Relaxed crystal structures

CuBeGaSe3 (I-42d), relaxed in r2SCAN+rVV10:
{"group": "I-42d", "cell": {"a": 5.422, "c": 32.594}, "sites": [["Be", "4a", 0, 0, 0], ["Be", "4b", 0, 0, 0.5], ["Cu", "8c", 0, 0, 0.1697], ["Ga", "8c", 0, 0, 0.332], ["Se", "8d", 0.2396, 0.25, 0.125], ["Se", "16e", 0.2486, 0.7505, 0.0372]]}
